Relaxed structures from a DFT study of these cases:
- an O vacancy with added NH near the interface of amorphous HfO2 on amorphous In3GaZn2O8
- an O vacancy near the interface of amorphous HfO2 on amorphous In3GaZn2O8

They can include metastable forms and reference structures, such as a clean host or a free molecule. Learned potentials proposed many of the starting structures, and made any amorphous part.

A periodic cell (Ga10HHf40In30NO159Zn20, charge +4), relaxed in r2SCAN:
261
Lattice="11 0 0 0 11 0 0 0 26.6804" pbc="T T T"
O 7.895 0.927 0.038
O 4.356 5.737 0.341
In 1.715 9.255 0.274
O 5.067 0.02 0.539
O 3.462 8.258 0.732
Ga 0.841 4.093 0.753
O 10.498 5.402 0.916
In 9.638 1.84 0.958
Zn 4.993 1.901 1.059
O 0.369 7.804 1.158
O 6.998 5.34 1.431
Zn 6.914 7.426 1.462
O 7.412 9.603 1.494
O 8.842 7.346 1.63
In 9.647 9.385 1.786
O 0.567 2.631 1.933
O 0.707 10.226 1.926
In 1.864 0.972 2.008
O 1.933 5.066 1.993
In 4.816 9.506 1.962
Zn 7.17 0.444 2.085
In 3.647 6.508 2.113
In 8.877 5.251 2.342
O 3.551 2.181 2.418
Zn 5.895 4.133 2.405
Ga 0.722 6.461 2.427
O 9.186 0.389 2.455
O 6.394 2.276 2.478
O 9.12 3.191 2.777
O 5.379 7.62 2.769
O 3.128 10.429 2.959
Zn 3.006 3.814 3.303
O 2.108 7.342 3.315
O 4.597 5.018 3.472
O 5.81 10.736 3.483
O 10.496 5.892 3.68
In 1.539 9.254 3.72
Zn 4.269 0.887 3.798
Zn 7.701 2.401 3.919
O 10.259 9.087 3.892
In 10.973 3.395 3.991
O 0.677 1.278 4.242
O 7.885 5.629 4.251
In 9.938 0.126 4.481
In 5.754 6.577 4.656
In 9.225 7.384 4.659
O 1.836 3.935 4.807
O 7.996 0.687 4.922
O 7.263 8.082 4.937
In 6.635 9.954 5.293
O 3.489 1.378 5.448
O 7.039 3.11 5.646
O 9.773 3.59 5.684
O 3.837 6.917 5.69
Ga 8.113 4.641 5.834
O 1.854 9.339 5.777
In 1.528 1.176 6.195
In 2.6 5.277 6.194
O 4.74 9.731 6.3
O 6.285 5.477 6.368
O 10.637 0.061 6.504
O 9.912 7.928 6.541
Ga 3.355 8.482 6.522
Ga 4.251 0.435 6.833
Zn 5.509 3.619 6.824
In 7.673 1.454 6.878
Zn 0.299 9.192 6.952
O 7.402 10.407 7.229
O 5.581 1.61 7.348
O 8.81 5.309 7.437
O 3.832 4.218 7.47
O 1.035 5.507 7.502
In 10.559 3.971 7.696
O 2.759 0.346 7.895
O 0.826 2.253 7.91
Ga 9.169 7.042 7.924
O 8.981 2.268 8.204
Zn 6.388 6.064 8.174
O 2.855 8.107 8.271
In 10.332 0.594 8.551
O 7.561 7.536 8.746
O 6.329 4.099 8.784
O 0.477 9.765 8.856
Zn 1.475 6.731 8.976
In 7.03 9.602 9.082
Zn 5.389 1.314 9.268
Zn 2.165 1.951 9.293
O 10.428 7.029 9.28
In 4.321 4.483 9.529
In 2.621 9.813 9.496
O 5.044 10.412 9.613
O 9.015 10.103 9.726
In 7.986 3.407 9.825
O 10.035 4.253 9.801
O 5.287 6.447 9.827
O 4.005 2.462 9.885
O 7.064 1.447 10.204
O 2.666 5.647 10.235
Ga 10.502 8.804 10.241
O 10.498 1.226 10.516
O 2.321 0.48 10.714
O 1.347 8.021 10.703
Ga 9.809 5.917 10.784
In 7 7.04 11.042
In 3.751 7.223 11.079
O 1.694 3.014 11.159
O 8.012 5.244 11.209
O 6.691 9.089 11.193
In 8.65 0.569 11.291
O 9.159 7.67 11.31
H 6.135 1.367 11.476
O 3.551 9.191 11.547
In 10.675 3.067 11.596
Ga 5.179 10.091 11.559
Zn 0.797 0.376 11.846
O 8.626 2.723 11.847
In 3.494 1.975 11.905
O 10.79 9.701 12.044
In 2.053 4.828 12.133
O 5.5 0.989 12.186
O 4.08 4.079 12.17
O 10.894 5.267 12.173
O 5.364 6.825 12.549
In 1.32 8.333 12.787
Zn 8.023 4.126 12.944
O 10.837 1.473 13.147
In 9.119 8.798 13.089
O 8.122 10.76 13.104
O 2.602 6.611 13.191
Ga 4.963 5.19 13.328
O 2.632 1.011 13.547
O 5.216 9.964 13.601
N 6.414 4.103 13.822
O 1.204 3.91 13.943
O 10.684 7.502 13.868
Zn 5.85 8.13 13.973
O 7.696 7.737 14.066
Hf 6.411 0.461 14.328
Zn 3.373 10.37 14.34
O 9.184 4.562 14.402
Hf 10.968 5.587 14.379
Zn 9.755 0.697 14.654
Hf 1.183 2.009 14.698
O 2.215 8.799 14.653
O 5.217 1.977 15.106
O 4.306 5.35 15.074
Hf 3.116 7.042 15.374
O 0.47 10.98 15.399
O 8.088 0.444 15.486
O 10.381 2.441 15.623
Zn 8.301 6.784 15.568
O 4.88 8.052 15.647
O 1.462 5.939 15.815
Hf 5.761 3.926 15.891
O 2.439 2.354 16.233
O 9.967 5.949 16.242
O 5.811 10.771 16.161
O 7 5.445 16.347
O 3.094 10.716 16.285
O 7.438 2.826 16.46
Hf 9.218 3.879 16.458
Hf 1.334 9.75 16.706
Hf 4.294 1.194 16.873
O 7.635 7.955 17.064
Hf 5.801 8.951 17.214
O 2.479 7.854 17.275
Hf 7.796 0.957 17.403
O 4.527 3.432 17.388
O 10.782 8.3 17.378
O 0.148 4.121 17.57
Hf 0.649 6.428 17.662
O 9.489 10.72 17.713
Hf 2.048 3.332 17.92
O 9.265 2.136 18.241
O 8.642 4.703 18.242
O 5.918 1.285 18.321
Hf 7.078 6.085 18.339
O 5.302 7.386 18.414
Hf 9.043 8.838 18.364
O 4.486 9.91 18.522
O 7.216 10.051 18.519
O 1.292 10.684 18.493
O 3.349 1.842 18.681
O 2.177 5.209 18.711
O 0.902 2.167 19.137
Hf 10.504 0.587 19.268
O 6.01 4.787 19.259
Hf 3.598 8.159 19.397
Hf 5.219 2.987 19.471
Hf 10.102 3.703 19.456
O 10.681 5.886 19.501
O 8.337 7.21 19.506
O 1.495 7.734 19.747
O 10.017 9.492 20.021
Hf 2.508 0.673 20.127
Hf 5.895 10.693 20.057
O 6.842 2.466 20.501
O 4.534 1.055 20.743
O 9.836 1.968 20.722
O 8.729 4.506 20.733
Hf 1.539 5.797 20.653
O 3.634 6.575 20.655
O 2.724 9.711 20.752
O 5.081 9.033 20.913
O 0.642 0.194 21.031
O 4.288 3.706 21.14
O 0.504 4.011 21.052
Hf 9.297 6.359 21.155
Hf 0.704 9.08 21.218
O 7.343 10.672 21.384
O 2.307 1.938 21.737
O 0.106 6.989 21.887
Hf 7.514 3.494 22.013
Hf 0.328 2.152 22.112
O 8.042 7.626 22.107
Hf 4.399 5.505 22.236
O 6.417 5.207 22.373
O 2.268 5.648 22.547
Hf 3.908 9.137 22.615
Hf 4.155 2.158 22.673
Hf 8.211 9.543 22.674
O 1.966 8.568 22.842
O 10.222 9.414 22.815
O 4.193 0.039 23.128
O 8.851 5.353 23.088
O 6.204 2.366 23.264
O 8.897 2.611 23.311
O 4.812 7.369 23.284
O 4.041 4.055 23.63
O 0.607 0.678 23.747
O 0.447 3.258 23.833
Hf 7.255 6.589 23.798
Hf 1.356 6.868 23.84
O 7.261 8.652 24.267
O 8.604 10.921 24.294
O 3.226 1.846 24.58
Hf 9.733 4.196 24.561
Hf 7.508 1.716 24.705
Hf 10.511 10.253 24.708
O 6.13 0.189 24.938
O 10.93 5.908 24.91
O 3.753 9.195 24.869
O 5.758 5.789 24.997
O 2.811 6.296 25.067
Hf 4.123 0.118 25.273
Hf 1.185 1.895 25.292
O 0.581 8.497 25.26
O 8.399 6.266 25.499
O 8.07 3.487 25.554
Hf 3.865 4.309 25.603
Hf 4.487 7.375 25.598
Hf 7.284 9.864 26.042
O 10.839 0.569 26.227
O 10.616 3.127 26.213
O 9.285 9.14 26.233
O 5.322 3.155 26.346
O 2.184 3.504 26.311
Zn 6.784 4.714 26.301
Hf 10.036 7.104 26.349
O 2.385 0.31 26.525
O 6.049 8.287 26.575

A periodic cell (Ga10HHf40In30NO159Zn20, charge +4), relaxed in r2SCAN:
261
Lattice="11 0 0 0 11 0 0 0 26.6804" pbc="T T T"
O 7.888 0.928 0.04
O 4.345 5.739 0.336
In 1.705 9.253 0.265
O 5.05 0.03 0.538
Ga 0.835 4.096 0.746
O 3.455 8.261 0.727
O 10.489 5.402 0.916
In 9.633 1.839 0.964
Zn 4.995 1.907 1.069
O 0.359 7.808 1.151
O 6.997 5.347 1.431
Zn 6.909 7.435 1.46
O 7.405 9.607 1.488
O 8.835 7.351 1.627
In 9.642 9.392 1.789
O 0.564 2.63 1.927
O 0.702 10.231 1.917
In 1.867 0.972 1.994
O 1.926 5.068 1.99
In 4.806 9.512 1.958
Zn 7.167 0.452 2.084
In 3.643 6.512 2.111
O 3.549 2.183 2.422
Zn 5.899 4.138 2.409
In 8.872 5.253 2.355
Ga 0.717 6.468 2.421
O 9.175 0.393 2.468
O 6.399 2.286 2.5
O 9.114 3.193 2.796
O 5.375 7.627 2.761
O 3.122 10.436 2.962
Zn 3.01 3.819 3.302
O 2.103 7.352 3.306
O 4.599 5.025 3.473
O 5.807 10.746 3.471
O 10.485 5.921 3.674
In 1.526 9.263 3.716
Zn 4.258 0.885 3.815
O 10.251 9.105 3.895
Zn 7.692 2.403 3.964
In 10.987 3.395 3.982
O 0.669 1.285 4.251
O 7.871 5.628 4.265
In 9.921 0.14 4.508
In 5.762 6.581 4.654
In 9.224 7.398 4.664
O 1.845 3.962 4.806
O 7.259 8.092 4.922
O 7.989 0.713 4.973
In 6.629 9.968 5.281
O 3.504 1.399 5.465
O 7.074 3.107 5.721
O 9.811 3.673 5.67
O 3.85 6.942 5.674
O 1.848 9.356 5.769
Ga 8.129 4.654 5.856
In 1.536 1.168 6.199
In 2.631 5.296 6.189
O 4.732 9.765 6.289
O 6.274 5.478 6.387
O 10.642 0.071 6.522
O 9.912 7.941 6.545
Ga 3.358 8.508 6.507
Ga 4.264 0.466 6.869
Zn 5.527 3.62 6.855
In 7.658 1.424 6.999
Zn 0.304 9.203 6.966
O 7.402 10.37 7.204
O 5.565 1.643 7.411
O 3.858 4.252 7.484
O 8.805 5.331 7.462
O 1.07 5.542 7.505
In 10.599 4.001 7.678
O 2.751 0.35 7.892
O 0.867 2.278 7.909
Ga 9.149 7.076 7.932
O 9.103 2.344 8.12
Zn 6.375 6.094 8.188
O 2.854 8.111 8.249
In 10.369 0.612 8.578
O 6.33 4.109 8.805
O 7.546 7.577 8.757
O 0.521 9.784 8.856
Zn 1.475 6.761 8.987
In 7.036 9.698 9.101
Zn 2.168 1.94 9.302
O 10.434 7.05 9.267
Zn 5.423 1.339 9.42
In 2.67 9.812 9.489
In 4.319 4.49 9.566
O 4.977 10.413 9.607
O 7.288 1.222 9.687
In 8.027 3.418 9.737
O 9.07 10.078 9.727
O 10.074 4.277 9.792
O 5.29 6.452 9.837
O 3.99 2.466 9.878
O 2.648 5.669 10.235
Ga 10.526 8.844 10.245
O 10.483 1.208 10.567
O 2.305 0.475 10.695
O 1.335 8.006 10.689
Ga 9.837 5.953 10.773
In 7.029 7.103 11.019
In 3.776 7.208 11.121
In 8.535 0.593 11.247
O 1.658 2.957 11.199
O 8.051 5.308 11.164
O 6.675 9.147 11.188
O 9.203 7.715 11.316
In 10.609 3.08 11.581
O 3.536 9.178 11.577
Ga 5.15 10.153 11.579
O 8.504 2.727 11.73
Zn 0.833 0.451 11.906
In 3.553 1.945 11.916
O 4.04 4.1 12.08
In 2.032 4.801 12.121
O 10.877 9.727 12.079
O 10.886 5.263 12.177
O 5.428 0.935 12.253
O 5.411 6.784 12.543
In 1.352 8.334 12.787
Zn 8.079 4.268 12.895
H 6.08 3.061 13.104
In 9.169 8.817 13.104
O 8.154 10.759 13.086
O 10.752 1.518 13.158
Ga 5.03 5.109 13.248
O 2.597 6.598 13.191
O 2.484 0.928 13.463
N 6.377 3.859 13.664
O 5.2 9.87 13.659
O 10.712 7.501 13.878
O 1.197 3.89 13.954
O 7.736 7.712 14.037
Zn 5.88 8.064 13.992
Hf 6.341 0.423 14.27
Zn 3.357 10.355 14.32
O 9.225 4.565 14.403
Hf 10.988 5.586 14.397
Zn 9.685 0.682 14.604
Hf 1.159 1.987 14.712
O 2.225 8.768 14.677
O 4.371 5.32 14.994
O 5.142 1.902 15.102
Hf 3.14 6.997 15.35
O 0.429 10.962 15.373
O 8.045 0.381 15.454
O 10.33 2.396 15.603
Zn 8.313 6.762 15.553
O 4.894 7.989 15.662
Hf 5.785 3.875 15.787
O 1.494 5.904 15.836
O 2.416 2.36 16.218
O 5.809 10.749 16.182
O 7.026 5.391 16.32
O 9.984 5.956 16.265
O 3.068 10.732 16.253
O 7.443 2.775 16.408
Hf 9.187 3.88 16.441
Hf 1.329 9.734 16.677
Hf 4.313 1.173 16.874
O 7.627 7.927 17.042
Hf 5.796 8.933 17.209
O 4.614 3.378 17.335
O 2.486 7.84 17.276
Hf 7.778 0.913 17.367
O 10.788 8.298 17.367
O 0.119 4.071 17.544
Hf 0.656 6.437 17.663
O 9.473 10.691 17.693
Hf 2.012 3.313 17.912
O 9.246 2.099 18.232
O 8.624 4.665 18.24
O 5.927 1.254 18.337
Hf 7.059 6.055 18.304
Hf 9.032 8.809 18.346
O 5.295 7.365 18.415
O 4.469 9.896 18.512
O 7.21 10.01 18.519
O 1.284 10.671 18.47
O 3.342 1.863 18.678
O 2.164 5.178 18.706
O 0.883 2.138 19.127
Hf 10.485 0.558 19.253
O 6 4.779 19.269
Hf 5.214 2.974 19.448
Hf 10.081 3.671 19.444
Hf 3.579 8.14 19.371
O 10.672 5.857 19.482
O 8.324 7.176 19.48
O 1.472 7.708 19.725
O 10.004 9.468 20.007
Hf 5.889 10.674 20.048
Hf 2.499 0.658 20.104
O 6.829 2.467 20.503
Hf 1.523 5.773 20.647
O 3.61 6.56 20.643
O 4.525 1.038 20.73
O 9.825 1.94 20.712
O 8.728 4.483 20.736
O 2.711 9.689 20.732
O 5.073 9.021 20.909
O 0.635 0.172 21.014
O 0.496 3.984 21.037
O 4.28 3.693 21.129
Hf 9.28 6.344 21.135
Hf 0.693 9.061 21.203
O 7.337 10.67 21.377
O 2.298 1.917 21.721
O 0.09 6.971 21.871
Hf 7.497 3.494 22.017
Hf 0.32 2.132 22.097
O 8.034 7.618 22.093
Hf 4.384 5.492 22.219
O 6.402 5.206 22.367
O 2.252 5.632 22.542
Hf 3.897 9.127 22.601
Hf 4.144 2.147 22.658
Hf 8.205 9.535 22.662
O 1.954 8.552 22.828
O 10.215 9.407 22.806
O 4.187 0.029 23.119
O 8.834 5.345 23.084
O 6.192 2.357 23.263
O 8.882 2.603 23.308
O 4.798 7.36 23.277
O 4.033 4.047 23.622
O 0.601 0.668 23.739
O 0.432 3.246 23.82
Hf 7.243 6.586 23.788
Hf 1.346 6.857 23.833
O 7.253 8.648 24.256
O 8.594 10.913 24.289
O 3.216 1.839 24.569
Hf 9.724 4.188 24.552
Hf 7.499 1.712 24.702
Hf 10.503 10.247 24.699
O 6.121 0.185 24.94
O 10.918 5.901 24.905
O 3.739 9.191 24.863
O 5.749 5.786 24.994
O 2.801 6.292 25.061
Hf 4.113 0.114 25.265
Hf 1.175 1.893 25.282
O 0.572 8.491 25.251
O 8.058 3.486 25.547
O 8.385 6.269 25.495
Hf 3.86 4.308 25.595
Hf 4.476 7.374 25.592
Hf 7.281 9.858 26.033
O 10.827 0.569 26.218
O 10.607 3.127 26.21
O 9.279 9.138 26.23
O 2.176 3.502 26.302
Zn 6.782 4.72 26.3
Hf 10.025 7.101 26.345
O 5.316 3.16 26.353
O 2.374 0.309 26.517
O 6.042 8.287 26.566

A periodic cell (Ga10HHf40In30NO159Zn20, charge +3, net moment 1 μB), relaxed in r2SCAN:
261
Lattice="11 0 0 0 11 0 0 0 26.6804" pbc="T T T"
O 7.921 0.952 0.007
O 4.344 5.716 0.348
In 1.743 9.251 0.28
O 5.08 0.001 0.543
Ga 0.849 4.081 0.76
O 3.484 8.244 0.759
O 10.534 5.399 0.926
In 9.64 1.828 0.961
Zn 5.065 1.886 1.065
O 0.431 7.781 1.152
O 6.981 5.302 1.45
Zn 6.926 7.397 1.434
O 7.447 9.625 1.485
O 8.878 7.342 1.598
In 9.637 9.406 1.813
O 0.583 2.614 1.922
O 0.731 10.203 1.933
In 1.882 0.95 2.026
O 1.945 5.023 2.041
In 4.872 9.497 1.983
In 3.67 6.485 2.132
Zn 7.224 0.413 2.196
In 8.883 5.274 2.312
O 3.569 2.162 2.393
Ga 0.746 6.45 2.424
O 9.245 0.421 2.514
O 6.389 2.26 2.525
Zn 5.924 4.119 2.506
O 9.133 3.211 2.738
O 5.402 7.599 2.784
O 3.163 10.413 2.982
Zn 3.012 3.765 3.307
O 2.135 7.298 3.359
O 4.576 5.002 3.532
O 5.849 10.694 3.547
O 10.531 5.882 3.687
In 1.583 9.231 3.73
Zn 4.338 0.891 3.768
Zn 7.794 2.337 3.897
In 10.959 3.427 3.935
O 10.309 9.104 3.903
O 0.736 1.313 4.242
O 7.906 5.676 4.195
In 10.029 0.141 4.556
In 5.811 6.612 4.655
In 9.286 7.391 4.673
O 1.838 3.794 4.868
O 8.089 0.684 4.995
O 7.324 8.095 5.002
In 6.705 9.975 5.34
O 3.645 1.502 5.416
O 7.081 3.076 5.563
O 9.78 3.671 5.639
Ga 8.088 4.662 5.768
O 3.911 6.938 5.76
O 1.901 9.241 5.798
In 2.62 5.31 6.091
In 1.646 1.595 6.152
O 6.297 5.432 6.292
O 4.782 9.788 6.373
Zn 5.419 3.522 6.452
O 9.954 8.137 6.512
Ga 3.433 8.519 6.527
O 10.806 0.233 6.575
Ga 4.308 0.524 6.832
In 7.669 1.512 6.958
Zn 0.371 9.366 6.968
O 3.79 4.045 7.225
O 7.463 10.449 7.248
O 8.821 5.516 7.304
O 0.973 5.673 7.261
O 5.606 1.65 7.457
In 10.536 4.122 7.621
O 2.754 0.548 7.802
Ga 9.151 7.252 7.845
O 0.903 2.486 7.962
O 9.109 2.392 8.111
Zn 6.662 6.026 8.06
O 2.936 8.215 8.359
In 10.443 0.76 8.598
O 6.549 4.084 8.701
Zn 1.345 6.85 8.705
O 7.569 7.676 8.709
O 0.572 9.799 8.948
In 4.542 4.421 9.144
In 7.019 9.783 9.11
O 10.398 7.193 9.232
Zn 2.159 2.251 9.404
In 2.705 10.138 9.366
Zn 5.43 1.421 9.453
O 5.4 6.424 9.629
O 4.9 10.509 9.623
O 10.075 4.407 9.735
O 2.86 5.486 9.684
O 9.053 10.182 9.74
In 8.13 3.354 9.815
O 7.28 1.288 9.859
O 4.047 2.608 10.04
Ga 10.346 8.891 10.171
In 3.709 7.38 10.262
O 10.457 1.357 10.588
O 2.262 0.65 10.706
Ga 9.699 5.972 10.725
O 1.481 7.296 10.769
In 6.919 7.11 10.986
O 7.922 5.301 11.149
O 6.549 9.137 11.104
In 8.575 0.633 11.347
O 1.724 3.158 11.319
In 1.666 5.207 11.343
O 9.077 7.706 11.275
O 3.386 9.115 11.396
Ga 5.038 10.114 11.58
Zn 0.737 0.299 11.81
O 8.54 2.776 11.905
O 10.998 9.498 11.891
In 3.454 1.901 12.004
In 10.678 3.012 12.016
O 10.706 5.245 12.171
O 5.359 0.896 12.303
O 5.294 6.826 12.457
O 4.77 3.855 12.599
H 6.16 2.609 12.739
In 1.561 8.195 12.656
Zn 7.975 4.396 12.871
N 5.998 3.57 13.084
O 2.497 6.108 13.085
In 9.265 8.718 13.106
O 8.15 10.626 13.098
O 10.731 1.224 13.207
Ga 4.247 5.586 13.248
O 2.509 0.916 13.598
O 5.116 9.776 13.582
O 10.866 7.47 13.79
Zn 5.892 8.015 13.943
O 0.816 3.671 13.972
O 7.757 7.648 13.997
Hf 6.279 0.299 14.283
O 9.062 4.623 14.391
Hf 0.012 5.534 14.36
Zn 3.317 10.313 14.399
O 2.445 8.551 14.522
Zn 9.62 0.491 14.72
Hf 1.018 1.834 14.816
O 4.353 5.305 15.047
O 5.176 1.905 15.08
O 0.372 10.782 15.421
O 7.93 0.241 15.514
Zn 8.239 6.678 15.546
Hf 3.161 7.066 15.648
O 10.209 2.221 15.719
O 4.993 7.92 15.675
Hf 5.686 3.847 15.809
O 1.507 5.865 15.82
O 5.586 10.654 16.097
O 2.383 2.349 16.231
O 9.994 5.918 16.184
O 7.414 2.758 16.32
O 6.907 5.376 16.319
O 2.942 10.686 16.312
Hf 9.174 3.825 16.383
Hf 4.241 1.129 16.87
Hf 1.217 9.726 16.867
O 7.645 7.892 17.059
Hf 5.822 8.912 17.239
O 4.616 3.389 17.33
O 2.472 7.906 17.34
Hf 7.789 0.936 17.392
O 10.751 8.219 17.433
O 0.076 4.061 17.538
Hf 0.527 6.297 17.635
O 9.501 10.678 17.726
Hf 1.956 3.289 17.934
O 8.611 4.65 18.158
O 5.906 1.255 18.282
O 9.159 2.077 18.34
Hf 7.069 5.997 18.325
O 5.261 7.375 18.415
Hf 9.007 8.797 18.394
O 4.479 9.915 18.526
O 7.203 10.033 18.497
O 1.226 10.683 18.577
O 3.319 1.855 18.674
O 2.119 5.173 18.674
O 0.83 2.144 19.155
O 5.95 4.783 19.278
Hf 10.412 0.569 19.35
Hf 5.226 2.976 19.482
Hf 10.014 3.685 19.456
O 10.65 5.872 19.486
O 8.297 7.17 19.507
Hf 3.618 8.177 19.473
O 1.519 7.755 19.819
O 9.977 9.474 20.055
Hf 5.871 10.705 20.059
Hf 2.467 0.701 20.166
O 6.813 2.414 20.511
O 3.635 6.524 20.63
O 4.498 1.042 20.741
O 8.649 4.522 20.69
Hf 1.519 5.801 20.653
O 9.776 1.984 20.775
O 2.706 9.755 20.798
O 5.051 9.03 20.921
O 0.447 4.021 21.045
O 0.596 0.205 21.073
O 4.287 3.684 21.149
Hf 9.274 6.344 21.173
Hf 0.691 9.08 21.254
O 7.33 10.626 21.368
O 2.279 1.958 21.756
O 0.093 6.979 21.882
Hf 7.508 3.463 22.014
Hf 0.289 2.179 22.146
O 8.029 7.613 22.116
Hf 4.403 5.498 22.236
O 6.416 5.183 22.397
O 2.258 5.646 22.534
Hf 4.151 2.161 22.689
Hf 3.892 9.147 22.657
Hf 8.205 9.529 22.694
O 10.217 9.389 22.839
O 1.959 8.565 22.862
O 4.195 0.047 23.144
O 8.862 5.343 23.073
O 6.197 2.356 23.263
O 8.907 2.613 23.317
O 4.791 7.366 23.28
O 4.033 4.058 23.631
O 0.593 0.69 23.759
Hf 7.269 6.573 23.825
O 0.448 3.278 23.851
Hf 1.359 6.853 23.855
O 7.272 8.637 24.285
O 8.611 10.921 24.282
O 3.224 1.852 24.59
Hf 9.721 4.219 24.586
Hf 7.516 1.71 24.72
Hf 10.509 10.25 24.727
O 6.137 0.185 24.946
O 10.941 5.909 24.926
O 3.755 9.199 24.886
O 5.763 5.792 25.015
O 2.813 6.29 25.067
Hf 4.133 0.128 25.295
Hf 1.181 1.894 25.304
O 0.594 8.499 25.268
O 8.052 3.506 25.536
O 8.434 6.243 25.497
Hf 3.867 4.295 25.607
Hf 4.492 7.368 25.621
Hf 7.287 9.875 26.088
O 10.851 0.56 26.24
O 10.607 3.122 26.217
O 9.299 9.146 26.233
O 5.32 3.118 26.315
O 2.181 3.508 26.311
Zn 6.752 4.677 26.331
Hf 10.053 7.124 26.372
O 2.393 0.311 26.531
O 6.045 8.282 26.579
